Relaxed structures from a DFT study of interstitial H near the interface of amorphous HfO2 on amorphous InGaZn4O7

They can include metastable forms and reference structures, such as a clean host or a free molecule. Learned potentials proposed many of the starting structures, and made any amorphous part.

A periodic cell (Ga11HHf40In11O157Zn44, charge -1), relaxed in r2SCAN:
264
Lattice="11 0 0 0 11 0 0 0 26.5684" pbc="T T T"
O 4.274 8.632 0.242
O 10.845 6.869 0.386
O 2.985 6.366 0.689
O 9.697 9.455 0.671
In 1.581 2.272 0.922
O 6.759 8.924 0.894
Zn 7.442 7.092 1.119
Zn 0.344 10.529 1.161
O 6.242 5.543 1.329
H 2.207 10.887 1.29
Zn 5.997 1.788 1.392
O 1.284 4.286 1.542
In 8.046 10.462 1.496
O 5.224 10.986 1.527
Zn 2.804 8.317 1.59
Zn 4.496 6.035 1.982
O 1.094 8.924 1.982
O 10.965 1.425 2.097
Zn 10.453 7.88 2.086
O 7.915 1.393 2.246
Zn 3.446 0.143 2.264
Zn 5.564 9.127 2.5
O 2.752 1.946 2.632
O 5.519 3.196 2.605
Ga 9.404 2.311 2.749
O 8.995 4.082 2.671
Zn 7.029 4.334 2.67
O 8.636 7.259 2.704
O 4.279 7.79 2.926
Zn 1.544 5.102 3.238
O 7.099 9.932 3.541
O 3.528 5.416 3.633
O 0.223 6.452 3.731
Zn 1.072 1.88 3.787
In 3.865 3.269 3.814
O 4.075 10.566 4.04
In 9.149 5.703 4.091
O 10.225 9.221 4.055
Zn 8.297 8.636 4.329
Zn 5.894 0.222 4.394
O 10.022 1.915 4.531
O 1.809 3.544 4.554
O 7.175 4.891 4.598
Ga 3.666 7.039 4.652
Ga 0.459 8.005 4.726
O 2.265 8.359 4.696
Zn 10.165 10.99 4.752
O 1.359 0.327 5.129
O 5.139 2.054 5.059
Ga 2.804 10.054 5.205
Zn 6.466 3.377 5.469
O 8.321 7.2 5.633
O 5.104 7.387 5.753
Zn 1.078 4.731 5.947
O 10.086 4.971 5.888
Zn 9.613 3.084 6.118
Zn 6.598 6.157 6.065
O 8.977 10.517 6.203
O 2.449 6.102 6.291
O 6.077 10.861 6.401
O 0.145 7.943 6.569
Ga 1.255 1.384 6.668
Zn 4.737 1.31 6.787
O 7.819 2.471 6.776
Zn 5.429 9.005 6.754
O 5.406 4.512 6.857
O 3.381 9.56 6.922
Ga 7.728 0.56 6.993
O 0.481 2.998 6.967
In 9.511 6.605 7.305
Zn 10.256 9.574 7.348
O 2.922 1.193 7.446
Zn 3.782 5.317 7.487
Zn 2.027 7.674 7.538
O 0.264 0.257 7.751
O 7.666 5.567 7.971
In 6.635 3.685 8.412
O 6.395 8.384 8.371
O 5.293 2.046 8.518
Ga 2.688 10.489 8.485
Zn 0.675 3.909 8.735
O 10.713 5.592 8.736
O 7.726 0.318 8.801
O 3.558 6.914 8.844
O 9.448 8.416 8.752
O 2.64 4.17 8.889
O 1.555 9.062 8.883
Zn 3.365 2.385 9.204
Ga 0.275 0.945 9.466
Zn 4.658 8.397 9.456
In 6.754 6.497 9.596
O 4.229 10.286 9.617
Zn 5.764 0.581 9.668
O 10.693 2.614 9.815
In 7.749 9.376 9.804
O 2.075 0.796 9.868
O 5.375 4.919 10.022
In 10.991 8.956 10.303
O 7.393 3.154 10.415
In 3.316 5.535 10.442
O 10.141 10.888 10.399
Zn 8.278 1.388 10.454
Ga 10.289 5.942 10.462
O 8.441 6.151 10.878
O 6.059 8.011 10.87
O 4.108 2.12 11.04
O 6.926 -0.001 11.128
O 0.548 7.122 11.091
Zn 5.594 3.387 11.354
O 8.955 8.878 11.502
In 3.334 10.993 11.534
Zn 8.42 4.306 11.644
O 10.417 4.572 11.719
Zn 10.765 2.651 11.772
O 1.59 9.798 11.931
O 2.286 4.607 12.053
O 3.716 6.894 12.106
Zn 2.073 7.961 12.19
Zn 9.423 10.639 12.246
O 9.09 1.614 12.305
Zn 2.745 2.683 12.369
Zn 8.297 7.408 12.55
Ga 5.172 7.955 12.578
O 4.708 9.743 12.598
O 1.022 1.827 12.943
Zn 6.374 10.787 12.96
Zn 0.563 5.463 13.064
O 5.135 4.024 13.156
O 6.548 7.031 13.421
O 3.699 0.941 13.453
O 8.167 4.115 13.557
Zn 3.475 5.134 13.594
Zn 1.046 10.858 13.678
O 6.532 1.628 13.785
O 1.386 7.121 13.787
Ga 8.264 2.284 13.873
O 9.541 6.666 13.878
O 10.202 9.971 13.879
Zn 6.465 5.095 13.976
Zn 10.739 8.122 14.336
O 7.151 9.585 14.285
O 2.934 3.212 14.371
O 10.915 4.266 14.613
Zn 4.068 10.26 14.603
Hf 4.788 2.242 14.665
O 4.507 8.205 14.725
O 2.177 9.711 14.876
Hf 1.118 2.686 14.956
O 9.312 1.528 15.182
Hf 9.261 5.251 15.328
O 3.096 5.75 15.414
Hf 2.575 7.709 15.439
Hf 8.733 10.32 15.369
Hf 6.492 7.844 15.54
O 0.974 0.844 15.563
O 7.244 5.891 15.61
O 4.744 0.692 16.008
O 5.077 3.766 16.021
O 8.457 8.342 16.108
O 8.168 3.745 16.207
O 0.635 7.944 16.161
O 7.511 0.462 16.522
O 10.232 9.998 16.626
O 1.804 3.307 16.78
Hf 1.293 10.276 16.853
O 5.355 6.578 17.012
O 5.856 9.105 17.013
Hf 3.359 4.624 17.1
O 9.795 6.019 17.102
Hf 8.701 2.064 17.223
O 2.887 8.793 17.194
Hf 6.576 4.709 17.365
Hf 10.089 8.02 17.475
Hf 5.826 0.071 17.657
O 10.22 3.513 18.034
O 1.916 0.712 18.052
Hf 4.439 7.917 18.206
O 10.133 1.034 18.288
O 7.212 2.865 18.32
O 2.933 6.23 18.262
Hf 0.879 2.315 18.495
O 4.855 4.269 18.482
O 0.307 9.391 18.643
O 7.656 5.797 18.709
O 8.713 8.662 18.898
O 7.478 0.304 18.985
O 4.728 9.876 18.973
O 5.064 1.493 19.197
O 2.288 3.807 19.182
Hf 9.538 5.11 19.162
O 0.235 6.831 19.265
Hf 9.336 10.598 19.547
O 5.603 7.404 19.836
Hf 4.152 3.244 20.079
Hf 1.806 5.677 20.053
Hf 7.177 1.986 20.318
Hf 7.621 7.701 20.299
O 8.626 3.624 20.359
Hf 1.06 8.789 20.369
O 0.614 2.01 20.503
O 2.753 7.586 20.526
O 2.365 10.341 20.484
Hf 4.325 10.982 20.542
O 10.93 4.659 20.693
O 8.951 1.105 20.844
O 8.936 6.398 20.903
O 10.851 10.365 21.032
O 5.865 3.427 21.091
O 3.298 1.683 21.169
O 3.534 5.008 21.151
O 8.31 9.504 21.255
O 6.134 0.505 21.42
Hf 9.986 2.728 21.55
Hf 4.63 7.398 21.673
Hf 1.554 0.705 21.807
O 4.64 9.459 21.9
O 10.899 8.017 21.997
O 1.371 5.982 22.246
O 6.642 7.998 22.161
Hf 10.187 5.877 22.436
O 7.794 2.525 22.645
O 5.66 5.884 22.647
Hf 9.799 9.857 22.796
Hf 6.51 10.05 22.754
O 10.827 1.153 22.931
O 1.719 9.712 22.9
Hf 6.51 4.078 22.959
O 1.716 3.349 23.061
Hf 2.958 4.768 23.139
O 10.236 3.936 23.162
O 3.478 7.219 23.343
O 8.194 5.49 23.389
Hf 1.435 7.728 23.456
O 8.229 10.9 23.537
O 4.588 3.497 23.633
O 2.347 1.034 23.734
O 8.709 8.312 23.786
Hf 7.03 7.066 24.094
O 5.686 0.59 24.201
O 10.84 6.695 24.308
Hf 0.515 2.445 24.51
O 5.927 8.865 24.526
Hf 7.714 1.516 24.642
O 10.841 9.514 24.562
Hf 4.041 1.897 24.844
Zn 9.106 4.156 24.869
O 2.389 5.672 24.886
Hf 1.83 10.432 24.888
O 7.157 3.591 24.959
O 9.505 2.076 25.077
O 5.518 6.12 25.272
O 2.136 8.433 25.259
Hf 3.824 7.168 25.525
Hf 9.805 8.036 25.599
O 3.639 0.003 25.698
O 2.362 2.849 25.669
O 10.933 4.072 25.693
O 8.14 6.933 25.863
O 0.764 0.761 26.004
Hf 5.499 10.159 26.094
O 7.228 0.381 26.292
Zn 5.893 4.417 26.272
O 5.107 2.597 26.37
Hf 1.116 5.452 26.493

A periodic cell (Ga11HHf40In11O157Zn44, charge -1), relaxed in r2SCAN:
264
Lattice="11 0 0 0 11 0 0 0 26.5684" pbc="T T T"
H 1.258 9.578 0.105
O 4.308 8.637 0.205
O 10.933 7.075 0.52
O 2.913 6.538 0.704
In 1.492 2.439 0.853
O 6.746 8.973 0.925
O 9.726 9.463 0.889
Zn 7.339 7.118 1.102
Zn 0.408 10.565 1.133
O 6.179 5.547 1.313
Zn 5.945 1.792 1.405
O 1.302 4.417 1.484
In 8.029 10.504 1.539
Zn 2.84 8.45 1.573
O 5.179 10.989 1.557
Zn 4.433 6.061 1.954
O 10.921 1.485 2.057
Zn 10.174 7.901 2.158
Zn 3.41 0.072 2.323
O 7.847 1.429 2.284
O 1.881 9.911 2.341
O 2.697 1.878 2.486
O 5.473 3.213 2.602
Zn 5.577 9.154 2.556
O 8.949 4.09 2.678
Zn 6.975 4.365 2.675
Ga 9.362 2.319 2.76
O 8.439 7.219 2.775
O 4.312 7.788 2.938
Zn 1.503 5.138 3.223
O 3.485 5.405 3.609
O 0.153 6.491 3.634
O 7.126 9.962 3.577
Zn 1.049 1.797 3.713
In 3.795 3.222 3.742
O 10.268 9.139 3.928
In 9.091 5.684 4.112
O 4.146 10.543 4.131
Zn 5.921 0.26 4.411
Zn 8.253 8.654 4.421
O 9.989 1.858 4.521
O 1.763 3.498 4.457
O 7.133 4.878 4.616
Ga 3.689 7.013 4.625
O 2.249 8.274 4.69
Zn 10.183 10.92 4.698
Ga 0.445 7.94 4.75
O 5.087 2.059 5.044
O 1.323 0.286 5.107
Ga 2.768 9.998 5.129
Zn 6.418 3.362 5.468
O 8.318 7.185 5.665
O 5.088 7.352 5.77
Zn 1.092 4.662 5.926
O 10.092 4.948 5.859
Zn 9.608 3.053 6.092
Zn 6.583 6.134 6.101
O 8.962 10.415 6.127
O 2.417 6.045 6.299
O 6.081 10.848 6.414
Ga 1.231 1.343 6.645
O 0.125 7.92 6.566
O 7.817 2.429 6.749
Zn 5.39 8.999 6.738
Zn 4.715 1.278 6.764
O 0.492 2.979 6.94
O 5.395 4.49 6.879
O 3.334 9.507 6.89
Ga 7.755 0.512 6.958
In 9.51 6.57 7.316
O 2.898 1.152 7.421
Zn 10.252 9.554 7.36
Zn 3.761 5.287 7.491
Zn 2.043 7.664 7.517
O 0.173 0.279 7.724
O 7.665 5.531 7.968
In 6.631 3.646 8.408
O 6.385 8.357 8.35
O 5.278 2.013 8.502
Ga 2.693 10.458 8.46
Zn 0.679 3.883 8.722
O 10.71 5.559 8.73
O 7.759 0.282 8.77
O 3.541 6.899 8.844
O 9.443 8.39 8.751
O 1.509 9.068 8.84
O 2.638 4.145 8.895
Zn 3.358 2.356 9.193
Zn 4.661 8.371 9.445
Ga 0.27 0.929 9.451
Zn 5.777 0.545 9.629
In 6.749 6.47 9.588
O 4.226 10.261 9.595
O 2.071 0.774 9.84
O 10.695 2.599 9.81
In 7.744 9.347 9.794
O 5.373 4.898 10.025
In 10.986 8.946 10.304
Zn 8.294 1.359 10.433
O 7.391 3.123 10.403
In 3.317 5.517 10.445
O 10.143 10.881 10.402
Ga 10.295 5.923 10.455
O 8.444 6.132 10.864
O 6.069 7.999 10.857
O 4.096 2.108 11.034
O 0.556 7.107 11.071
O 6.928 10.985 11.101
Zn 5.591 3.363 11.354
O 8.961 8.869 11.495
In 3.339 10.991 11.521
Zn 8.423 4.282 11.622
O 10.421 4.556 11.711
Zn 10.769 2.634 11.77
O 1.597 9.791 11.913
O 2.291 4.604 12.062
O 3.725 6.894 12.093
Zn 2.081 7.955 12.168
Zn 9.425 10.627 12.25
O 9.088 1.601 12.297
Zn 2.744 2.675 12.372
Zn 8.305 7.393 12.531
Ga 5.177 7.957 12.57
O 4.721 9.748 12.576
Zn 6.384 10.79 12.945
O 1.024 1.821 12.95
Zn 0.566 5.455 13.054
O 5.136 4.022 13.154
O 3.708 0.944 13.448
O 6.56 7.036 13.408
O 8.167 4.106 13.537
Zn 3.472 5.124 13.614
Zn 1.049 10.867 13.673
O 6.532 1.627 13.777
O 1.395 7.117 13.765
Ga 8.265 2.277 13.863
O 9.555 6.66 13.853
O 10.213 9.969 13.881
Zn 6.471 5.098 13.957
Zn 10.745 8.117 14.326
O 7.168 9.596 14.279
O 2.94 3.213 14.366
O 10.921 4.258 14.603
Zn 4.079 10.269 14.59
Hf 4.792 2.251 14.67
O 4.524 8.21 14.7
O 2.185 9.726 14.858
Hf 1.132 2.694 14.973
O 9.312 1.523 15.175
Hf 9.262 5.247 15.303
O 3.091 5.758 15.438
Hf 2.585 7.72 15.405
Hf 8.749 10.317 15.381
Hf 6.516 7.85 15.522
O 0.974 0.853 15.576
O 7.249 5.891 15.59
O 4.753 0.696 16.004
O 5.067 3.772 16.032
O 0.649 7.939 16.138
O 8.471 8.337 16.1
O 8.169 3.745 16.19
O 7.531 0.456 16.545
O 10.249 9.988 16.639
O 1.824 3.318 16.793
Hf 1.308 10.272 16.848
O 5.367 6.577 16.995
O 5.874 9.113 17.001
Hf 3.361 4.659 17.145
O 9.795 6.009 17.065
Hf 8.717 2.076 17.21
O 2.916 8.787 17.158
Hf 6.586 4.711 17.355
Hf 10.121 7.994 17.476
Hf 5.826 0.083 17.66
O 10.225 3.513 18.035
O 1.919 0.704 18.062
Hf 4.473 7.934 18.172
O 10.132 1.03 18.288
O 7.218 2.855 18.308
O 2.966 6.267 18.339
Hf 0.882 2.31 18.504
O 4.872 4.283 18.495
O 0.391 9.33 18.615
O 7.672 5.798 18.691
O 8.753 8.655 18.903
O 7.446 0.287 19.013
O 4.71 9.89 18.963
O 5.06 1.505 19.197
O 2.286 3.831 19.195
Hf 9.55 5.12 19.157
O 0.185 6.748 19.212
Hf 9.305 10.612 19.552
O 5.62 7.429 19.825
Hf 4.157 3.26 20.094
Hf 1.774 5.678 20.1
Hf 7.175 2.003 20.314
Hf 7.645 7.724 20.314
O 8.616 3.637 20.359
Hf 1.065 8.859 20.395
O 0.607 2.027 20.502
O 2.368 10.379 20.538
Hf 4.329 10.995 20.547
O 10.907 4.671 20.724
O 2.663 7.583 20.69
O 8.943 1.13 20.837
O 8.915 6.392 20.94
O 10.824 10.39 21.008
O 5.866 3.424 21.107
O 3.314 1.702 21.176
O 3.543 5.012 21.183
O 8.32 9.516 21.252
O 6.12 0.526 21.438
Hf 9.982 2.758 21.558
Hf 4.679 7.367 21.664
Hf 1.558 0.766 21.856
O 4.633 9.445 21.894
O 10.905 7.981 21.98
O 6.661 8.03 22.183
O 1.351 5.905 22.299
Hf 10.168 5.915 22.483
O 5.774 5.887 22.604
O 7.814 2.535 22.66
Hf 9.837 9.869 22.804
Hf 6.486 10.073 22.772
O 10.81 1.191 22.935
O 1.523 9.747 22.905
O 1.716 3.27 22.967
Hf 6.512 4.068 22.983
O 10.257 3.961 23.182
Hf 2.944 4.704 23.16
O 3.548 7.116 23.312
Hf 1.546 7.716 23.34
O 8.252 5.494 23.479
O 8.227 10.882 23.542
O 4.599 3.489 23.635
O 2.363 0.999 23.767
O 8.813 8.259 23.756
Hf 7.082 7.094 24.105
O 5.665 0.564 24.231
O 10.979 6.786 24.413
Hf 0.506 2.497 24.5
O 5.949 8.871 24.544
Hf 7.724 1.508 24.651
O 10.71 9.716 24.677
Hf 4.001 1.886 24.871
Zn 9.097 4.157 24.894
O 2.467 5.648 24.921
O 7.14 3.572 24.972
Hf 1.736 10.425 24.985
O 9.494 2.117 25.09
O 2.267 8.436 25.068
O 5.574 6.122 25.255
Hf 3.87 7.181 25.491
O 2.385 2.957 25.59
Hf 9.868 8.123 25.627
O 10.932 4.143 25.717
O 3.59 0.052 25.817
O 8.184 7.05 25.906
O 0.772 0.979 26.001
Hf 5.479 10.19 26.109
O 7.235 0.393 26.311
Zn 5.866 4.403 26.264
O 5.087 2.599 26.387
Hf 1.094 5.599 26.44

A periodic cell (Ga11HHf40In11O157Zn44, net moment 1 μB), relaxed in r2SCAN:
264
Lattice="11 0 0 0 11 0 0 0 26.5684" pbc="T T T"
O 4.298 8.615 0.092
O 2.886 6.473 0.64
O 10.906 7.13 0.55
In 1.697 2.49 0.766
O 6.717 8.946 0.871
O 9.675 9.545 0.882
Zn 0.136 10.822 1.045
Zn 5.545 1.718 1.117
Zn 7.333 7.083 1.128
O 6.156 5.485 1.335
O 1.311 4.421 1.409
Zn 2.794 8.35 1.455
O 5.098 10.894 1.526
O 1.794 9.944 1.551
In 7.921 10.484 1.571
Zn 4.42 6.078 1.904
O 0.076 1.607 2.035
Zn 10.173 7.968 2.188
Zn 3.281 10.965 2.225
O 2.856 1.884 2.396
O 8.169 1.369 2.522
O 5.843 2.827 2.637
Zn 5.527 9.108 2.551
H 7.312 1.84 2.688
O 9.02 4.15 2.652
Zn 7.024 4.353 2.655
Ga 9.632 2.474 2.845
O 8.435 7.257 2.757
O 4.2 7.793 2.848
Zn 1.552 5.105 3.172
O 3.587 5.342 3.538
O 7.047 9.963 3.549
O 0.196 6.479 3.608
Zn 1.229 1.797 3.711
In 3.974 3.201 3.687
O 10.303 9.161 3.904
O 4.023 10.562 4.037
In 9.1 5.74 4.116
Zn 5.803 0.233 4.42
O 1.882 3.502 4.397
Zn 8.263 8.768 4.525
O 10.16 1.908 4.565
O 7.139 4.862 4.572
Ga 3.645 6.972 4.627
O 2.242 8.329 4.563
Ga 0.459 7.925 4.739
Zn 10.242 10.95 4.72
O 1.351 0.273 5.085
O 5.11 2.066 5.073
Ga 2.789 9.983 5.205
Zn 6.49 3.351 5.518
O 5.133 7.388 5.633
O 8.326 7.2 5.653
O 10.129 4.972 5.84
Zn 1.142 4.668 5.854
Zn 9.657 3.082 6.143
Zn 6.581 6.133 6.07
O 8.936 10.355 6.051
O 2.5 6.083 6.175
O 6.059 10.832 6.389
Ga 1.235 1.361 6.624
O 0.163 7.918 6.554
O 7.863 2.403 6.726
Zn 5.417 8.958 6.724
Zn 4.728 1.302 6.796
Ga 7.756 0.485 6.922
O 0.571 3.03 6.918
O 5.421 4.511 6.867
O 3.349 9.44 6.908
In 9.523 6.575 7.318
O 2.897 1.094 7.386
Zn 10.285 9.561 7.356
Zn 3.763 5.281 7.476
Zn 2.048 7.679 7.526
O 0.078 0.358 7.664
O 7.691 5.524 7.956
O 6.386 8.335 8.33
In 6.635 3.657 8.429
O 5.266 2.027 8.522
Ga 2.704 10.462 8.471
O 7.738 0.269 8.738
Zn 0.698 3.905 8.714
O 10.74 5.583 8.731
O 9.447 8.407 8.731
O 3.504 6.911 8.816
O 1.444 9.134 8.793
O 2.663 4.16 8.87
Zn 3.348 2.365 9.211
Ga 0.255 0.948 9.416
Zn 4.667 8.363 9.421
Zn 5.782 0.538 9.622
In 6.771 6.466 9.578
O 4.223 10.255 9.604
O 2.061 0.794 9.816
O 10.709 2.625 9.801
In 7.746 9.348 9.78
O 5.374 4.911 10.03
In 10.971 8.966 10.308
Zn 8.299 1.36 10.418
O 7.39 3.123 10.422
In 3.315 5.528 10.44
O 10.127 10.912 10.386
Ga 10.312 5.928 10.458
O 6.075 8.008 10.836
O 8.457 6.14 10.868
O 4.079 2.113 11.054
O 0.567 7.127 11.061
O 6.939 10.989 11.097
Zn 5.585 3.367 11.362
In 3.337 0.004 11.527
O 8.968 8.882 11.493
Zn 8.431 4.288 11.628
O 10.427 4.566 11.725
Zn 10.772 2.636 11.758
O 1.592 9.81 11.918
O 2.289 4.616 12.07
O 3.722 6.905 12.095
Zn 2.075 7.966 12.159
Zn 9.419 10.642 12.248
O 9.091 1.613 12.302
Zn 2.732 2.688 12.386
Zn 8.303 7.401 12.521
Ga 5.183 7.97 12.531
O 4.72 9.756 12.586
Zn 6.388 10.795 12.941
O 1.012 1.829 12.972
Zn 0.577 5.455 13.062
O 5.135 4.024 13.172
O 6.549 7.062 13.407
O 3.699 0.949 13.472
O 8.168 4.121 13.555
Zn 3.478 5.136 13.614
Zn 1.037 10.879 13.679
O 6.524 1.628 13.788
O 1.377 7.137 13.761
Ga 8.255 2.284 13.854
Zn 6.469 5.122 13.943
O 9.528 6.681 13.873
O 10.197 9.989 13.897
Zn 10.728 8.132 14.32
O 7.15 9.612 14.308
O 2.935 3.225 14.386
O 10.917 4.278 14.629
Zn 4.068 10.275 14.595
Hf 4.786 2.254 14.677
O 4.505 8.234 14.74
O 2.161 9.752 14.881
Hf 1.12 2.702 14.976
O 9.28 1.539 15.191
Hf 9.245 5.259 15.303
O 3.077 5.773 15.442
Hf 2.564 7.734 15.394
Hf 8.737 10.33 15.399
Hf 6.496 7.869 15.521
O 0.943 0.88 15.631
O 7.222 5.911 15.597
O 4.745 0.706 16.026
O 5.059 3.781 16.056
O 0.623 7.942 16.144
O 8.449 8.353 16.13
O 8.144 3.774 16.217
O 7.52 0.457 16.583
O 10.232 9.993 16.672
O 1.812 3.323 16.808
Hf 1.288 10.267 16.863
O 5.337 6.565 17.017
O 5.859 9.103 17.037
Hf 3.346 4.665 17.131
O 9.755 6.012 17.088
Hf 8.697 2.092 17.209
O 2.884 8.773 17.169
Hf 6.554 4.731 17.353
Hf 10.097 7.998 17.48
Hf 5.803 0.073 17.671
O 1.904 0.678 18.109
O 10.201 3.513 18.06
Hf 4.439 7.935 18.176
O 10.09 1.026 18.307
O 7.201 2.865 18.325
O 2.926 6.245 18.367
Hf 0.864 2.294 18.489
O 4.844 4.293 18.51
O 0.393 9.297 18.646
O 7.639 5.851 18.74
O 8.747 8.657 18.944
O 4.66 9.894 18.98
O 7.408 0.265 19.053
O 5.053 1.504 19.224
O 2.247 3.806 19.216
Hf 9.529 5.121 19.162
O 0.147 6.708 19.241
Hf 9.274 10.619 19.577
O 5.546 7.402 19.844
Hf 4.124 3.251 20.084
Hf 1.749 5.659 20.093
Hf 7.138 2.001 20.304
Hf 7.593 7.65 20.256
O 8.577 3.637 20.395
Hf 1.037 8.836 20.434
O 0.537 1.992 20.484
O 2.349 10.343 20.644
Hf 4.311 10.993 20.575
O 2.628 7.537 20.721
O 10.86 4.653 20.762
O 8.902 1.135 20.87
O 8.884 6.375 20.955
O 10.791 10.364 21.042
O 5.842 3.438 21.105
O 3.272 1.701 21.154
O 3.441 4.921 21.267
O 8.274 9.526 21.305
O 6.1 0.542 21.474
Hf 9.951 2.757 21.554
Hf 4.622 7.368 21.695
Hf 1.508 0.798 21.851
O 4.692 9.432 21.874
O 10.88 7.932 22.029
O 6.668 7.939 22.143
O 1.299 5.854 22.355
Hf 10.107 5.892 22.486
O 7.762 2.534 22.733
O 5.653 5.89 22.697
Hf 6.606 9.988 22.651
O 1.515 3.041 22.827
Hf 9.873 9.876 22.878
O 10.748 1.097 23.008
Hf 6.422 4.064 22.974
O 1.391 9.692 22.999
O 10.17 3.924 23.229
Hf 2.719 4.493 23.16
O 3.514 7.394 23.389
Hf 1.472 7.656 23.436
O 8.175 5.469 23.477
O 4.496 3.446 23.568
O 8.222 10.867 23.613
O 2.483 0.839 23.693
O 8.789 8.257 23.782
Hf 7.041 7.088 24.113
O 5.651 0.655 24.311
Hf 0.305 2.502 24.528
O 10.881 6.739 24.472
O 6.049 8.936 24.482
Hf 7.659 1.514 24.632
Hf 3.981 1.825 24.761
O 2.352 5.689 24.809
O 10.667 9.738 24.815
Zn 8.965 4.202 24.943
O 7.002 3.551 25.004
Hf 1.752 10.416 24.966
O 9.402 2.114 25.226
O 2.222 2.984 25.342
O 5.531 6.162 25.295
O 2.033 8.419 25.271
Hf 3.81 7.151 25.452
O 10.809 4.186 25.728
Hf 9.793 8.106 25.652
O 3.57 0.048 25.826
O 8.14 6.983 25.916
O 0.799 0.92 26.026
Hf 5.466 10.157 26.066
Zn 5.768 4.433 26.259
O 4.678 2.8 26.401
Hf 1.005 5.637 26.394
O 7.087 0.573 26.469
